Relaxed point defects in Ni2PdTa (P4/nmm)

Each is one defect in a periodic cell, named by the atoms that it adds and removes. Nearby atoms may have rearranged, and its site needn't be the most stable one. Unless it was free, the lattice is the bulk crystal's, which may come from another functional.

One Ni vacancy (Ni31Pd16Ta16), relaxed in r2SCAN:
63
Lattice="-7.4202 -7.4202 0 7.4202 -7.4202 0 0 7.4202 7.6256" pbc="T T T"
Ni -0.931 -12.054 1.73
Ni -4.634 -8.351 1.73
Ni -4.634 -4.634 1.73
Ni -0.931 -0.931 1.73
Ta -2.783 -10.203 1.8
Ta 0.928 -10.197 1.795
Ni -0.929 -8.35 1.751
Ni 2.784 -8.35 1.751
Ta -6.493 -6.493 1.803
Ta -2.777 -6.493 1.795
Ta 0.928 -6.493 1.805
Ta 4.632 -6.493 1.795
Ni -0.929 -4.636 1.751
Ni 2.784 -4.636 1.751
Ta -2.783 -2.783 1.8
Ta 0.928 -2.789 1.795
Pd 0.928 -8.35 3.819
Pd -4.642 -6.493 3.805
Pd -0.929 -6.493 3.819
Pd 2.784 -6.493 3.819
Pd -6.493 -4.642 3.805
Pd -2.784 -4.638 3.816
Pd 0.928 -4.636 3.819
Pd 4.639 -4.638 3.816
Pd -4.638 -2.784 3.816
Pd -0.927 -2.781 3.816
Pd 2.782 -2.781 3.816
Pd 6.493 -2.784 3.816
Pd -2.781 -0.927 3.816
Pd 0.928 -0.923 3.805
Pd 4.636 -0.927 3.816
Pd -0.923 0.928 3.805
Ta -0.931 -4.635 5.826
Ta 2.786 -4.635 5.826
Ta -4.635 -0.931 5.826
Ta -0.905 -0.905 5.822
Ta 2.76 -0.905 5.822
Ta 6.49 -0.931 5.826
Ta -0.905 2.76 5.822
Ta 2.76 2.76 5.822
Ni 0.928 -6.493 5.883
Ni -2.783 -2.783 5.877
Ni 0.928 -2.76 5.883
Ni 4.638 -2.783 5.877
Ni -2.76 0.928 5.883
Ni 4.615 0.928 5.883
Ni 0.928 4.615 5.883
Ni -0.932 -6.493 7.619
Ni 0.928 -4.633 7.619
Ni -0.928 -2.774 7.618
Ni 2.783 -2.774 7.618
Ni -6.493 -0.932 7.619
Ni -2.774 -0.928 7.618
Ni 0.928 -0.904 7.622
Ni 4.629 -0.928 7.618
Ni -4.633 0.928 7.619
Ni -0.904 0.928 7.622
Ni 2.759 0.928 7.622
Ni -2.774 2.783 7.618
Ni 0.928 2.759 7.622
Ni 4.629 2.783 7.618
Ni -0.928 4.629 7.618
Ni 2.783 4.629 7.618
